Relaxed crystal structures

Bi3Te3Cl2F (P31m), relaxed in r2SCAN+rVV10:
{"group": "P31m", "cell": {"a": 7.308, "c": 6.243}, "sites": [["Bi", "3c", 0.3215, 0, 0.5], ["Te", "3c", 0.6605, 0, 0.7824], ["Cl", "2b", "1/3", "2/3", 0.2348], ["F", "1a", 0, 0, 0.3571]]}

Bi2RhTe3Cl3 (P31m), relaxed in r2SCAN+rVV10:
{"group": "P31m", "cell": {"a": 7.132, "c": 6.241}, "sites": [["Rh", "1a", 0, 0, 0.5], ["Bi", "2b", "1/3", "2/3", 0.4852], ["Te", "3c", 0.3008, 0, 0.7484], ["Cl", "3c", 0.7305, 0, 0.2559]]}

Bi2InTe3Cl3 (P31m), relaxed in r2SCAN+rVV10:
{"group": "P31m", "cell": {"a": 7.348, "c": 6.124}, "sites": [["In", "1a", 0, 0, 0.5], ["Bi", "2b", "1/3", "2/3", 0.4618], ["Te", "3c", 0.3448, 0, 0.7453], ["Cl", "3c", 0.7255, 0, 0.2226]]}

Bi2GaTe3Cl3 (P31m), relaxed in r2SCAN+rVV10:
{"group": "P31m", "cell": {"a": 7.223, "c": 6.219}, "sites": [["Ga", "1a", 0, 0, 0.5], ["Bi", "2b", "1/3", "2/3", 0.4827], ["Te", "3c", 0.3242, 0, 0.7525], ["Cl", "3c", 0.7353, 0, 0.2495]]}

Bi2GaTe3Cl3 (R-3), no spin, relaxed in r2SCAN+rVV10:
{"group": "R-3", "cell": {"a": 7.243, "c": 36.068}, "sites": [["Ga", "6c", 0, 0, 0.0903], ["Bi", "6c", 0, 0, 0.4233], ["Bi", "6c", 0, 0, 0.7611], ["Te", "18f", 0.3277, 0.0115, 0.0459], ["Cl", "18f", 0.7266, -0.0188, 0.1317]]}

Bi2GaTe3Cl3 (P-3), no spin, relaxed in r2SCAN+rVV10:
{"group": "P-3", "cell": {"a": 7.241, "c": 12.064}, "sites": [["Ga", "2d", "2/3", "1/3", 0.2705], ["Bi", "2c", 0, 0, 0.2713], ["Bi", "2d", "1/3", "2/3", 0.2804], ["Te", "6g", 0.9921, 0.341, 0.1374], ["Cl", "6g", 0.395, 0.3181, 0.3942]]}

Bi2ScTe3Cl3 (R-3), relaxed in r2SCAN+rVV10:
{"group": "R-3", "cell": {"a": 7.332, "c": 37.174}, "sites": [["Sc", "6c", 0, 0, 0.0967], ["Bi", "6c", 0, 0, 0.4191], ["Bi", "6c", 0, 0, 0.7545], ["Te", "18f", 0.3236, 0.0054, 0.0443], ["Cl", "18f", 0.712, -0.0128, 0.1313]]}

Bi2GaTe3Cl3 (R-3), relaxed in r2SCAN+rVV10:
{"group": "R-3", "cell": {"a": 7.238, "c": 36.178}, "sites": [["Ga", "6c", 0, 0, 0.757], ["Bi", "6c", 0, 0, 0.4233], ["Bi", "6c", 0, 0, 0.0931], ["Te", "18f", 0.3426, 0.3248, 0.0456], ["Cl", "18f", 0.9395, 0.3493, 0.1314]]}

Bi2InTe3Cl3 (R-3), relaxed in r2SCAN+rVV10:
{"group": "R-3", "cell": {"a": 7.347, "c": 36.74}, "sites": [["In", "6c", 0, 0, 0.754], ["Bi", "6c", 0, 0, 0.4246], ["Bi", "6c", 0, 0, 0.0927], ["Te", "18f", 0.3245, 0.3292, 0.0448], ["Cl", "18f", 0.9495, 0.3444, 0.1315]]}

Bi2InTe3Cl3 (R3), relaxed in r2SCAN+rVV10:
{"group": "R3", "cell": {"a": 7.315, "c": 18.837}, "sites": [["In", "3a", 0, 0, 0.1667], ["Bi", "3a", 0, 0, 0.4943], ["Bi", "3a", 0, 0, 0.8309], ["Te", "9b", 0.3329, -0.0043, 0.2527], ["Cl", "9b", 0.721, 0.0033, 0.0798]]}

Bi2InTe3Cl3 (Cm), relaxed in r2SCAN+rVV10:
{"group": "Cm", "cell": {"a": 22.141, "b": 4.246, "c": 6.42, "beta": 88.5}, "sites": [["In", "2a", 0, 0, 0.621], ["Bi", "2a", 0.6708, 0, 0.4944], ["Bi", "2a", 0.3395, 0, 0.5161], ["Te", "2a", 0.5623, 0, 0.7979], ["Te", "2a", 0.2279, 0, 0.7708], ["Te", "2a", 0.8828, 0, 0.8093], ["Cl", "2a", 0.1225, 0, 0.2529], ["Cl", "2a", 0.7817, 0, 0.2577], ["Cl", "2a", 0.9637, 0, 0.2709]]}
